Relaxed surfaces of SrMg5Ge2 (Immm)

Miller indices refer to the conventional cell with roughly a = 4.3 Å, b = 8.0 Å, c = 10.5 Å. A slab's termination, or an adsorbate's site, needn't be the most stable one. Unless it was free, the lattice is the bulk crystal's, which may come from another functional.

A (010) slab (6 Ge, 15 Mg and 3 Sr atoms), relaxed in LDA:
24
Lattice="4.2508 0 0 0 10.4097 0 0 0 26.3826" pbc="T T F"
Mg 0 3.64 7.756
Mg 0 6.77 7.756
Ge 2.125 2.474 9.097
Ge 2.125 7.936 9.097
Sr 0 0 9.241
Mg 2.125 5.205 9.193
Mg 0 3.606 10.659
Mg 0 6.804 10.659
Mg 2.125 1.581 11.694
Mg 2.125 8.828 11.694
Mg 0 0 13.191
Ge 0 2.696 13.191
Sr 2.125 5.205 13.191
Ge 0 7.714 13.191
Mg 2.125 1.581 14.688
Mg 2.125 8.828 14.688
Mg 0 3.606 15.724
Mg 0 6.804 15.724
Sr 0 0 17.142
Mg 2.125 5.205 17.189
Ge 2.125 2.474 17.285
Ge 2.125 7.936 17.285
Mg 0 3.64 18.627
Mg 0 6.77 18.627

A (121) slab (8 Ge, 20 Mg and 4 Sr atoms), relaxed in LDA:
32
Lattice="6.9063 0 0 -0.3692 9.1487 0 0 0 25.4112" pbc="T T F"
Mg 4.558 6.406 7.784
Ge 3.917 9.023 7.797
Mg 2.066 1.384 8.299
Mg 2.193 4.433 8.407
Mg 1.878 7.47 8.387
Sr 5.468 2.819 8.551
Ge -0.082 5.821 9.12
Mg 6.112 8.616 9.218
Mg 3.718 0.103 10.494
Ge 3.049 2.861 10.565
Mg 1.005 1.24 11.243
Mg 0.705 4.272 11.193
Sr 4.289 5.816 11.307
Mg 0.919 7.355 11.323
Mg 5.214 2.361 12.111
Ge 5.527 8.773 12.056
Mg 2.427 3.04 13.3
Ge 1.744 5.777 13.355
Mg 6.352 7.195 14.088
Sr 2.983 8.733 14.105
Mg 0.03 1.129 14.218
Mg 6.635 4.16 14.168
Ge 4.591 2.54 14.846
Mg 3.923 5.298 14.918
Mg 1.159 5.933 16.193
Ge 0.447 8.728 16.292
Sr 2.172 2.582 16.86
Mg 5.448 0.967 17.005
Mg 5.394 7.079 17.024
Mg 5.575 4.016 17.112
Ge 3.355 5.526 17.614
Mg 2.714 8.144 17.627

A (103) slab (8 Ge, 20 Mg and 4 Sr atoms), relaxed in LDA:
32
Lattice="8.0221 0 0 -4.011 8.2309 0 0 0 24.6475" pbc="T T F"
Ge 4.011 1.569 7.812
Mg 2.575 3.806 8.192
Mg 5.447 3.806 8.192
Mg 4.011 6.608 8.153
Mg 1.526 0.961 8.364
Mg 6.496 0.961 8.364
Sr 0 6.646 8.37
Ge 0 3.36 8.803
Ge 4.011 4.92 10.366
Mg -2.543 7.228 10.832
Mg 2.543 7.228 10.832
Mg 0 1.671 10.96
Sr 4.011 1.658 11.052
Mg -1.478 4.289 11.078
Mg 1.478 4.289 11.078
Ge 0 6.641 11.579
Ge 4.011 8.179 13.069
Mg 1.478 2.3 13.57
Mg 6.544 2.3 13.57
Sr 4.011 4.932 13.596
Mg 0 4.919 13.688
Mg -1.468 7.593 13.816
Mg 1.468 7.593 13.816
Ge 4.011 1.669 14.282
Ge 0 3.23 15.845
Mg -1.526 5.629 16.284
Mg 1.526 5.629 16.284
Sr 4.011 8.175 16.278
Mg 2.575 2.783 16.455
Mg 5.447 2.783 16.455
Mg 0 8.212 16.495
Ge 4.011 5.02 16.836

A (130) slab (20 Ge, 50 Mg and 10 Sr atoms), relaxed in LDA:
80
Lattice="9.1562 0 0 2.6787 17.1285 0 0 0 26.7171" pbc="T T F"
Sr 9.111 0.033 7.946
Mg 4.358 13.931 8.562
Mg 6.27 16.753 8.561
Mg 1.406 5.275 8.707
Mg 7.591 5.392 8.653
Mg 9.475 8.056 8.659
Mg 7.43 13.933 8.742
Mg 2.642 2.521 8.8
Ge 9.092 3.058 8.813
Mg 4.398 5.151 8.846
Ge 2.957 7.404 8.84
Ge 5.975 11.748 8.822
Mg 10.454 13.761 8.8
Ge 8.958 16.094 8.801
Mg 8.593 11.175 8.856
Sr 3.023 10.566 9.776
Sr 6.156 2.076 9.91
Mg 4.619 7.509 10.914
Mg 6.464 10.163 10.916
Mg 0.546 1.602 10.986
Ge 6.101 5.12 11.012
Ge 9.222 9.574 11.01
Mg 4.447 15.916 11.008
Mg 10.532 16.032 10.987
Ge 3.297 1.037 11.054
Mg 7.698 7.326 11.109
Ge 2.919 13.676 11.06
Mg 8.853 4.545 11.208
Mg 1.551 7.182 11.213
Mg 5.659 13.14 11.186
Mg 7.475 15.82 11.184
Sr 3.201 4.126 12.217
Sr 9.146 12.652 12.19
Mg 4.904 1.02 13.239
Mg 6.699 3.629 13.227
Mg 1.685 9.547 13.222
Mg 3.504 12.167 13.235
Mg 7.953 0.831 13.359
Ge 9.491 3.051 13.36
Ge 3.173 7.16 13.364
Mg 4.714 9.396 13.359
Ge 6.256 11.631 13.353
Ge 9.094 15.74 13.357
Mg 1.846 0.643 13.478
Mg 5.925 6.624 13.482
Mg 7.744 9.244 13.495
Mg 2.73 15.162 13.49
Sr 9.439 6.139 14.527
Sr 6.227 14.665 14.5
Mg 1.953 2.971 15.533
Mg 3.77 5.651 15.531
Mg 7.877 11.609 15.504
Mg 9.732 14.246 15.509
Mg 10.887 11.465 15.608
Mg 6.204 0.061 15.731
Ge 3.453 0.625 15.664
Mg 8.053 2.759 15.731
Mg 4.981 2.875 15.709
Ge 6.51 5.116 15.657
Ge 9.363 9.217 15.707
Ge 3.327 13.671 15.705
Mg 2.965 8.628 15.801
Mg 4.81 11.282 15.803
Sr 3.273 16.715 16.807
Sr 6.406 8.225 16.941
Ge 0.47 2.697 17.916
Mg 8.131 5.03 17.917
Ge 3.453 7.043 17.895
Mg 9.992 7.616 17.861
Ge 6.472 11.387 17.877
Mg 5.03 13.64 17.871
Ge 9.493 15.733 17.904
Mg 6.787 16.271 17.917
Mg 1.998 4.858 17.976
Mg 8.023 13.516 18.01
Mg 9.11 10.735 18.059
Mg 10.994 13.399 18.064
Mg 3.158 2.038 18.156
Mg 5.071 4.86 18.155
Sr 6.795 1.63 18.771
